Relaxed structures: P-4m2 InGaP2(100) [zincblende (110)] on Pnma Ca3SiO(100)

3 cells of InGaP2(100) on 1 of Ca3SiO(100), with [011] along [001]; the film is strained by −3.8% and −5.0% in the plane and +3.5% along its normal. The learned potential PET-MAD placed the film on the substrate, for up to three pairs of terminations. DFT then relaxed up to 6 Å on each side of the interface, with the rest of the substrate held and the rest of the film rigid, and the same atoms of each slab alone.

The strained slab of P-4m2 InGaP2(100) [zincblende (110)] alone (18 Ga, 18 In and 36 P atoms), relaxed in r2SCAN+rVV10:
72
Lattice="6.652 0 0 0 9.3745 0 0 0 38.4" pbc="T T F"
P 5.859 0.113 7.601
P 1.424 3.238 7.601
P 3.641 6.363 7.601
In 1.476 0.852 8.151
In 3.694 3.977 8.15
In 5.911 7.102 8.151
Ga 5.122 0.629 9.801
Ga 0.688 3.754 9.801
Ga 2.905 6.879 9.801
P 5.151 2.957 9.867
P 0.716 6.082 9.867
P 2.933 9.206 9.867
In 1.779 0.637 11.943
P 1.609 3.106 11.91
In 3.997 3.762 11.943
P 3.827 6.23 11.91
In 6.214 6.887 11.943
P 6.044 9.355 11.91
Ga 5.106 0.64 13.985
P 5.156 2.95 13.989
Ga 0.671 3.765 13.985
P 0.721 6.075 13.989
Ga 2.889 6.89 13.985
P 2.939 9.2 13.989
P 1.633 3.097 16.047
P 3.85 6.222 16.047
P 6.068 9.347 16.047
In 1.792 0.635 16.051
In 4.01 3.76 16.051
In 6.227 6.885 16.051
Ga 5.106 0.64 18.109
P 5.156 2.95 18.113
Ga 0.671 3.765 18.109
P 0.721 6.075 18.113
Ga 2.889 6.89 18.109
P 2.939 9.2 18.113
In 1.792 0.635 20.175
P 1.633 3.097 20.171
In 4.01 3.76 20.175
P 3.85 6.222 20.171
In 6.227 6.885 20.175
P 6.068 9.347 20.171
Ga 5.106 0.64 22.233
P 5.156 2.95 22.237
Ga 0.671 3.765 22.233
P 0.721 6.075 22.237
Ga 2.889 6.89 22.233
P 2.939 9.2 22.237
In 1.792 0.635 24.299
P 1.633 3.097 24.295
In 4.01 3.76 24.299
P 3.85 6.222 24.295
In 6.227 6.885 24.299
P 6.068 9.347 24.295
Ga 5.091 0.66 26.311
Ga 0.656 3.784 26.311
Ga 2.873 6.909 26.311
P 5.132 2.977 26.395
P 0.697 6.102 26.395
P 2.914 9.227 26.395
P 1.647 3.09 28.334
P 3.865 6.214 28.334
P 6.082 9.339 28.334
In 1.815 0.624 28.558
In 4.032 3.749 28.558
In 6.249 6.873 28.558
Ga 4.816 0.855 30.052
Ga 0.381 3.98 30.052
Ga 2.598 7.104 30.052
P 5.061 3.03 30.794
P 0.626 6.155 30.794
P 2.844 9.28 30.794

The interface (42 Ca, 18 Ga, 18 In, 14 O, 36 P and 14 Si atoms), relaxed in r2SCAN+rVV10:
142
Lattice="6.652 0 0 0 9.3745 0 0 0 60.48" pbc="T T F"
Ca 1.133 4.714 6.746
Ca 1.132 9.354 6.745
Ca 3.561 7.03 7.849
O 3.124 4.708 7.935
O 3.124 9.35 7.935
Ca 3.322 2.344 7.958
Si 0.129 2.345 8.152
Si 0.075 7.033 8.189
Ca 5.101 0.086 9.455
Ca 5.102 4.599 9.455
Ca 1.805 4.823 9.797
Ca 1.804 9.234 9.796
Ca 0.161 2.344 11.286
Si 3.381 2.345 11.293
O 0.014 4.689 11.316
Si 3.365 7.034 11.323
Ca 6.421 7.03 11.321
O 0.014 9.372 11.316
Ca 1.707 4.842 12.896
Ca 1.707 9.219 12.896
Ca 5.033 0.155 12.985
Ca 5.033 4.532 12.985
O 3.326 0 14.599
Ca 3.108 2.344 14.596
Si 6.649 2.344 14.615
O 3.326 4.687 14.599
Si 0.003 7.031 14.582
Ca 3.544 7.031 14.601
Ca 1.619 4.842 16.212
Ca 1.619 9.219 16.212
Ca 4.945 0.155 16.301
Ca 4.945 4.532 16.301
O 0 0 17.915
Ca 0.218 2.344 17.912
Si 3.329 2.344 17.931
O 0 4.687 17.915
Si 3.323 7.031 17.898
Ca 6.434 7.031 17.918
Ca 1.707 4.842 19.528
Ca 1.707 9.219 19.528
Ca 5.033 0.155 19.617
Ca 5.033 4.532 19.617
O 3.326 0 21.231
Ca 3.108 2.344 21.228
Si 6.649 2.344 21.247
O 3.326 4.687 21.231
Si 0.003 7.031 21.214
Ca 3.544 7.031 21.234
Ca 1.619 4.842 22.844
Ca 1.619 9.219 22.844
Ca 4.945 0.155 22.933
Ca 4.945 4.532 22.933
Ca 6.501 7.016 24.418
O 0.003 0.02 24.464
Si 3.303 2.362 24.498
O 6.643 4.678 24.517
Si 3.31 7.027 24.452
Ca 0.216 2.363 24.563
Ca 4.901 0.095 26.062
Ca 4.933 4.599 26.276
Ca 1.618 9.262 26.292
Ca 1.597 4.838 26.393
Si 6.438 7.14 27.265
Si 6.541 2.329 27.663
O 3.438 9.366 27.715
Ca 3.064 2.302 27.878
O 3.364 4.72 27.901
Ca 3.446 7.074 28.066
Ca 5.21 0.213 29.311
In 0.432 6.792 29.655
Ca 4.428 4.494 30.058
In 0.666 2.453 30.259
P 3.042 1.655 30.721
P 4.756 7.319 30.929
In 2.484 8.552 30.916
P 0.432 4.76 31.095
P 6.039 1.364 32.513
P 3.81 4.577 32.766
Ga 5.848 8.386 32.82
Ga 3.867 2.27 32.878
Ga 1.621 5.285 33.005
P 1.416 7.628 32.969
In 0.431 2.097 34.766
P 2.865 1.542 34.897
In 4.883 5.291 34.87
P 5.031 7.769 34.94
In 2.669 8.47 34.942
P 0.596 4.578 34.984
P 5.974 1.374 36.97
Ga 3.806 2.189 36.966
P 3.757 4.499 36.97
Ga 1.589 5.314 36.966
P 1.539 7.624 36.97
Ga 6.024 8.438 36.966
P 2.845 1.521 39.028
In 0.468 2.184 39.032
P 0.628 4.646 39.028
In 4.903 5.309 39.032
P 5.062 7.771 39.028
In 2.686 8.434 39.032
P 5.974 1.374 41.094
Ga 3.806 2.189 41.09
P 3.757 4.499 41.094
Ga 1.589 5.314 41.09
P 1.539 7.624 41.094
Ga 6.024 8.438 41.09
P 2.845 1.521 43.152
In 0.468 2.184 43.156
P 0.628 4.646 43.152
In 4.903 5.309 43.156
P 5.062 7.771 43.152
In 2.686 8.434 43.156
P 5.974 1.374 45.218
Ga 3.806 2.189 45.214
P 3.757 4.499 45.218
Ga 1.589 5.314 45.214
P 1.539 7.624 45.218
Ga 6.024 8.438 45.214
P 2.845 1.521 47.276
In 0.468 2.184 47.28
P 0.628 4.646 47.276
In 4.903 5.309 47.28
P 5.062 7.771 47.276
In 2.686 8.434 47.28
Ga 3.822 2.208 49.292
Ga 1.605 5.333 49.292
Ga 6.039 8.458 49.292
P 5.998 1.401 49.376
P 3.781 4.526 49.376
P 1.564 7.651 49.376
P 2.831 1.513 51.315
P 0.613 4.638 51.315
P 5.048 7.763 51.315
In 0.446 2.172 51.539
In 4.881 5.297 51.539
In 2.663 8.422 51.539
Ga 4.097 2.403 53.033
Ga 1.88 5.528 53.033
Ga 6.314 8.653 53.033
P 6.069 1.454 53.775
P 3.852 4.579 53.775
P 1.634 7.703 53.775

The interface (42 Ca, 18 Ga, 18 In, 14 O, 36 P and 14 Si atoms), relaxed in r2SCAN+rVV10:
142
Lattice="6.652 0 0 0 9.3745 0 0 0 60.48" pbc="T T F"
Ca 0.983 4.698 6.749
Ca 5.628 0.009 6.765
Ca 3.203 2.325 7.918
O 2.995 4.676 7.913
Ca 3.449 6.996 7.921
O 3.622 9.363 7.931
Si 0.02 2.321 8.176
Si 6.605 7.003 8.174
Ca 1.603 9.251 9.435
Ca 5.02 4.564 9.493
Ca 4.888 0.121 9.824
Ca 1.727 4.808 9.786
Ca 0.203 2.337 11.31
Si 3.336 2.372 11.317
O 6.641 4.684 11.327
Ca 6.446 7.028 11.311
Si 3.318 7.051 11.291
O 0.016 9.372 11.324
Ca 1.707 4.842 12.9
Ca 1.707 9.219 12.9
Ca 5.033 0.155 12.989
Ca 5.033 4.532 12.989
O 3.326 0 14.602
Ca 3.108 2.344 14.599
Si 6.649 2.344 14.619
O 3.326 4.687 14.602
Si 0.003 7.031 14.586
Ca 3.544 7.031 14.605
Ca 1.619 4.842 16.216
Ca 1.619 9.219 16.216
Ca 4.945 0.155 16.305
Ca 4.945 4.532 16.305
O 0 0 17.918
Ca 0.218 2.344 17.916
Si 3.329 2.344 17.935
O 0 4.687 17.918
Si 3.323 7.031 17.902
Ca 6.434 7.031 17.921
Ca 1.707 4.842 19.532
Ca 1.707 9.219 19.532
Ca 5.033 0.155 19.621
Ca 5.033 4.532 19.621
O 3.326 0 21.234
Ca 3.108 2.344 21.232
O 3.326 4.687 21.234
Si 0.003 7.031 21.218
Ca 3.544 7.031 21.237
Si 6.649 2.344 21.251
Ca 1.619 4.842 22.848
Ca 1.619 9.219 22.848
Ca 4.945 0.155 22.937
Ca 4.945 4.532 22.937
O 6.636 0.01 24.514
Si 3.355 2.341 24.512
Ca 0.182 2.351 24.507
Si 3.278 6.992 24.538
O 6.648 4.694 24.573
Ca 6.479 7.045 24.578
Ca 1.776 0.002 26.018
Ca 4.852 4.56 26.039
Ca 5.048 0.095 26.39
Ca 1.631 4.694 26.409
Si 0.182 2.301 27.676
O 3.176 9.345 27.721
O 3.528 4.645 27.849
Si 6.532 7.166 27.785
Ca 3.357 7.003 27.871
Ca 3.331 2.298 28.094
Ca 5.473 4.669 29.082
Ca 1.515 9.189 29.201
In 5.425 8.174 30.333
In 0.491 2.29 30.527
P 4.82 1.357 30.626
P 3.044 7.535 30.793
P 0.574 4.667 31.081
In 2.888 5.172 31.266
P 1.814 1.209 32.597
P 6.372 7.525 32.715
Ga 4.075 1.804 32.791
Ga 1.932 8.253 32.836
P 4.275 4.15 32.967
Ga 6.339 5.224 33.1
In 0.782 1.919 34.807
P 5.022 1.321 34.91
In 3.012 5.129 34.92
P 2.869 7.599 34.904
In 5.27 8.248 34.856
P 0.666 4.402 35.018
P 1.922 1.184 36.972
Ga 4.089 1.999 36.968
P 4.139 4.309 36.972
Ga 6.307 5.123 36.968
P 6.357 7.434 36.972
Ga 1.872 8.248 36.968
P 5.051 1.331 39.03
In 0.776 1.994 39.034
P 0.616 4.456 39.03
In 2.993 5.119 39.034
P 2.834 7.581 39.03
In 5.21 8.244 39.034
P 1.922 1.184 41.096
Ga 4.089 1.999 41.092
P 4.139 4.309 41.096
Ga 6.307 5.123 41.092
P 6.357 7.434 41.096
Ga 1.872 8.248 41.092
P 5.051 1.331 43.154
In 0.776 1.994 43.158
P 0.616 4.456 43.154
In 2.993 5.119 43.158
P 2.834 7.581 43.154
In 5.21 8.244 43.158
P 1.922 1.184 45.22
Ga 4.089 1.999 45.216
P 4.139 4.309 45.22
Ga 6.307 5.123 45.216
P 6.357 7.434 45.22
Ga 1.872 8.248 45.216
P 5.051 1.331 47.278
In 0.776 1.994 47.282
P 0.616 4.456 47.278
In 2.993 5.119 47.282
P 2.834 7.581 47.278
In 5.21 8.244 47.282
Ga 4.074 2.018 49.294
Ga 6.291 5.143 49.294
Ga 1.857 8.268 49.294
P 1.897 1.211 49.378
P 4.115 4.336 49.378
P 6.332 7.461 49.378
P 5.065 1.323 51.316
P 0.631 4.448 51.316
P 2.848 7.573 51.316
In 0.798 1.982 51.541
In 3.015 5.107 51.541
In 5.233 8.232 51.541
Ga 3.799 2.213 53.035
Ga 6.016 5.338 53.035
Ga 1.582 8.463 53.035
P 1.827 1.264 53.776
P 4.044 4.388 53.776
P 6.262 7.513 53.776
